Relaxed crystal structures

FeScAlCrTe6 (P-31c), relaxed in r2SCAN+rVV10:
{"group": "P-31c", "cell": {"a": 6.979, "c": 12.447}, "sites": [["Fe", "2b", 0, 0, 0], ["Sc", "2c", "1/3", "2/3", 0.25], ["Al", "2a", 0, 0, 0.25], ["Cr", "2d", "2/3", "1/3", 0.25], ["Te", "12i", 0.0151, 0.3397, 0.6227]]}

FeScAlCrTe6 (Cm), relaxed in r2SCAN+rVV10:
{"group": "Cm", "cell": {"a": 17.868, "b": 4.126, "c": 8.03, "beta": 102.38}, "sites": [["Al", "2a", 0.0925, 0, 0.7946], ["Fe", "2a", 0.9256, 0, 0.1925], ["Sc", "2a", 0.3394, 0, 0.6667], ["Cr", "2a", 0.6685, 0, 0.3114], ["Te", "2a", 0.1849, 0, 0.0942], ["Te", "2a", 0.8306, 0, 0.9049], ["Te", "2a", 0.51, 0, 0.2311], ["Te", "2a", 0.5046, 0, 0.7198], ["Te", "2a", 0.8312, 0, 0.4045], ["Te", "2a", 0.1732, 0, 0.547]]}

FeScAlCrTe6 (Cm), relaxed in r2SCAN+rVV10:
{"group": "Cm", "cell": {"a": 21.34, "b": 4.088, "c": 6.697, "beta": 90.05}, "sites": [["Cr", "2a", 0.111, 0, 0.255], ["Sc", "2a", 0.7758, 0, 0.7607], ["Al", "2a", 0.5634, 0, 0.8301], ["Fe", "2a", 0.3242, 0, 0.3617], ["Te", "2a", 1.0065, 0, -0.0029], ["Te", "2a", 0.6677, 0, 0.0373], ["Te", "2a", 0.3387, 0, 0.9838], ["Te", "2a", 0.5497, 0, 0.447], ["Te", "2a", 0.2129, 0, 0.5185], ["Te", "2a", 0.8843, 0, 0.4913]]}

FeScAlCrTe6 (Cm), relaxed in r2SCAN+rVV10:
{"group": "Cm", "cell": {"a": 7.077, "b": 4.136, "c": 19.731, "beta": 90.88}, "sites": [["Fe", "2a", 0, 0, 0], ["Sc", "2a", 0.3399, 0, 0.2156], ["Al", "2a", 0.6846, 0, 0.4327], ["Cr", "2a", 0.3564, 0, 0.7198], ["Te", "2a", 0.0024, 0, 0.1338], ["Te", "2a", 0.0219, 0, 0.4926], ["Te", "2a", 0.0238, 0, 0.7896], ["Te", "2a", 0.6649, 0, 0.9506], ["Te", "2a", 0.6786, 0, 0.302], ["Te", "2a", 0.6893, 0, 0.6499]]}

FeScAlCrTe6 (P21/m), relaxed in r2SCAN+rVV10:
{"group": "P2_1/m", "cell": {"a": 11.085, "b": 4.059, "c": 13.43, "beta": 89.39}, "sites": [["Cr", "2e", 0.0904, 0.25, 0.1111], ["Al", "2e", 0.2185, 0.75, 0.2907], ["Te", "2e", 0.0757, 0.25, 0.3231], ["Te", "2e", 0.2636, 0.75, 0.1028], ["Te", "2e", 0.921, 0.75, 0.0956], ["Sc", "2e", 0.5996, 0.25, 0.3806], ["Fe", "2e", 0.7222, 0.75, 0.2017], ["Te", "2e", 0.5884, 0.25, 0.1627], ["Te", "2e", 0.7833, 0.75, 0.3844], ["Te", "2e", 0.411, 0.75, 0.4008]]}

FeScAlCrTe6 (Cm), relaxed in r2SCAN+rVV10:
{"group": "Cm", "cell": {"a": 15.318, "b": 4.001, "c": 10.967, "beta": 115.84}, "sites": [["Cr", "2a", 0, 0, 0], ["Sc", "2a", 0.0003, 0, 0.5068], ["Al", "2a", 0.4505, 0, 0.2261], ["Fe", "2a", 0.5423, 0, 0.7802], ["Te", "2a", 0.078, 0, 0.2945], ["Te", "2a", 0.9222, 0, 0.7163], ["Te", "2a", 0.3638, 0, 0.9673], ["Te", "2a", 0.3524, 0, 0.3658], ["Te", "2a", 0.6459, 0, 0.6525], ["Te", "2a", 0.6354, 0, 0.0345]]}

FeScAlCrTe6 (P21/c), relaxed in r2SCAN+rVV10:
{"group": "P2_1/c", "cell": {"a": 8.115, "b": 13.397, "c": 11.075, "beta": 89.27}, "sites": [["Cr", "4e", 0.1141, 0.1154, 0.0963], ["Sc", "4e", 0.6232, 0.1175, 0.1013], ["Fe", "4e", 0.8765, 0.291, 0.2253], ["Al", "4e", 0.3674, 0.2925, 0.224], ["Te", "4e", 0.1205, 0.3232, 0.079], ["Te", "4e", 0.6274, 0.3349, 0.0882], ["Te", "4e", 0.8794, 0.1067, 0.2788], ["Te", "4e", 0.3556, 0.1044, 0.2737], ["Te", "4e", 0.882, 0.0948, 0.915], ["Te", "4e", 0.3623, 0.1005, 0.9217]]}

FeScAlCrTe6 (P-1), relaxed in r2SCAN+rVV10:
{"group": "P-1", "cell": {"a": 4.003, "b": 6.814, "c": 21.459, "alpha": 94.27, "beta": 93.36, "gamma": 90.47}, "sites": [["Fe", "2i", 0.2061, 0.0277, 0.4592], ["Sc", "2i", 0.059, 0.0424, 0.1754], ["Al", "2i", 0.4557, 0.5691, 0.8811], ["Cr", "2i", 0.3872, 0.9467, 0.6679], ["Te", "2i", 0.0231, 0.2604, 0.0587], ["Te", "2i", 0.0971, 0.8143, 0.2807], ["Te", "2i", 0.1377, 0.2972, 0.3846], ["Te", "2i", 0.3138, 0.2044, 0.5706], ["Te", "2i", 0.4173, 0.6827, 0.7649], ["Te", "2i", 0.4643, 0.1958, 0.891]]}

FeScAlCrTe6 (P21), relaxed in r2SCAN+rVV10:
{"group": "P2_1", "cell": {"a": 4.059, "b": 11.131, "c": 13.282, "beta": 90.4}, "sites": [["Fe", "2a", 0.0179, 0, 0.4539], ["Sc", "2a", 0.003, 0.1794, 0.1358], ["Al", "2a", 0.4984, 0.0585, 0.9528], ["Cr", "2a", 0.4753, 0.8748, 0.6309], ["Te", "2a", 0.0023, 0.7017, 0.0853], ["Te", "2a", 0.0182, 0.2037, 0.3577], ["Te", "2a", 0.0183, 0.5438, 0.3596], ["Te", "2a", 0.4843, 0.3644, 0.5779], ["Te", "2a", 0.4968, 0.4966, 0.8582], ["Te", "2a", 0.4974, 0.8666, 0.8395]]}

FeScAlCrTe6 (P-1), relaxed in r2SCAN+rVV10:
{"group": "P-1", "cell": {"a": 11.088, "b": 8.123, "c": 13.379, "alpha": 89.79, "beta": 91.19, "gamma": 89.98}, "sites": [["Cr", "2i", 0.0914, 0.1296, 0.1129], ["Cr", "2i", 0.0919, 0.6209, 0.1136], ["Fe", "2i", 0.2115, 0.3753, 0.2853], ["Fe", "2i", 0.2138, 0.8748, 0.2952], ["Sc", "2i", 0.5977, 0.1249, 0.3821], ["Sc", "2i", 0.5987, 0.6236, 0.3854], ["Al", "2i", 0.7241, 0.3759, 0.2011], ["Al", "2i", 0.7263, 0.8753, 0.2007], ["Te", "2i", 0.079, 0.125, 0.3204], ["Te", "2i", 0.0783, 0.6241, 0.3206], ["Te", "2i", 0.2602, 0.3753, 0.101], ["Te", "2i", 0.2595, 0.8758, 0.1107], ["Te", "2i", 0.9221, 0.3751, 0.0933], ["Te", "2i", 0.9252, 0.8759, 0.0928], ["Te", "2i", 0.5822, 0.125, 0.1594], ["Te", "2i", 0.5814, 0.6268, 0.1619], ["Te", "2i", 0.784, 0.3739, 0.3896], ["Te", "2i", 0.7839, 0.8749, 0.3895], ["Te", "2i", 0.4072, 0.3746, 0.394], ["Te", "2i", 0.4112, 0.8732, 0.3989]]}

FeScAlCrTe6 (P21/m), relaxed in r2SCAN+rVV10:
{"group": "P2_1/m", "cell": {"a": 21.462, "b": 4.049, "c": 6.748, "beta": 90.29}, "sites": [["Sc", "2e", 0.916, 0.25, -0.0014], ["Al", "2e", 0.8608, 0.75, 0.4054], ["Te", "2e", 0.9748, 0.75, 0.2592], ["Te", "2e", 0.8504, 0.75, 0.7817], ["Te", "2e", 0.8024, 0.25, 0.2464], ["Cr", "2e", 0.4178, 0.75, 0.0138], ["Fe", "2e", 0.3734, 0.25, 0.4182], ["Te", "2e", 0.4774, 0.25, 0.2292], ["Te", "2e", 0.3635, 0.25, 0.7958], ["Te", "2e", 0.317, 0.75, 0.2656]]}

ScAlTe3 (Pnma), no spin, relaxed in r2SCAN+rVV10:
{"group": "Pnma", "cell": {"a": 11.291, "b": 4.131, "c": 13.719}, "sites": [["Sc", "4c", 0.1017, 0.25, 0.1181], ["Al", "4c", 0.2746, 0.25, 0.7945], ["Te", "4c", 0.0836, 0.25, 0.902], ["Te", "4c", 0.0866, 0.25, 0.333], ["Te", "4c", 0.2194, 0.25, 0.6107]]}

ScAlTe3 (Cmc21), no spin, relaxed in r2SCAN+rVV10:
{"group": "Cmc2_1", "cell": {"a": 4.145, "b": 21.971, "c": 6.894}, "sites": [["Sc", "4a", 0, 0.1662, 0], ["Al", "4a", 0, 0.3817, 0.0877], ["Te", "4a", 0, 0.0602, 0.7371], ["Te", "4a", 0, 0.2742, 0.2598], ["Te", "4a", 0, 0.394, 0.7154]]}

FeScAlCrTe6 (P21/m), relaxed in r2SCAN+rVV10:
{"group": "P2_1/m", "cell": {"a": 7.147, "b": 3.977, "c": 38.321, "beta": 92.89}, "sites": [["Fe", "2e", 0.1771, 0.25, 0.0098], ["Fe", "2e", 0.1863, 0.25, 0.0775], ["Sc", "2e", 0.2213, 0.25, 0.407], ["Sc", "2e", 0.2683, 0.25, 0.5015], ["Al", "2e", 0.8104, 0.25, 0.2384], ["Al", "2e", 0.952, 0.25, 0.6615], ["Cr", "2e", 0.6249, 0.25, 0.7654], ["Cr", "2e", 0.6488, 0.25, 0.8458], ["Te", "2e", 0.3134, 0.25, 0.8057], ["Te", "2e", 0.1885, 0.25, 0.1939], ["Te", "2e", 0.5052, 0.25, 0.1161], ["Te", "2e", 0.611, 0.25, 0.6346], ["Te", "2e", 0.5186, 0.25, 0.2779], ["Te", "2e", 0.5666, 0.25, 0.4531], ["Te", "2e", 0.6309, 0.25, 0.9605], ["Te", "2e", 0.9689, 0.25, 0.8868], ["Te", "2e", 0.8662, 0.25, 0.3656], ["Te", "2e", 0.8541, 0.25, 0.0378], ["Te", "2e", 0.9615, 0.25, 0.7304], ["Te", "2e", 0.9321, 0.25, 0.5438]]}
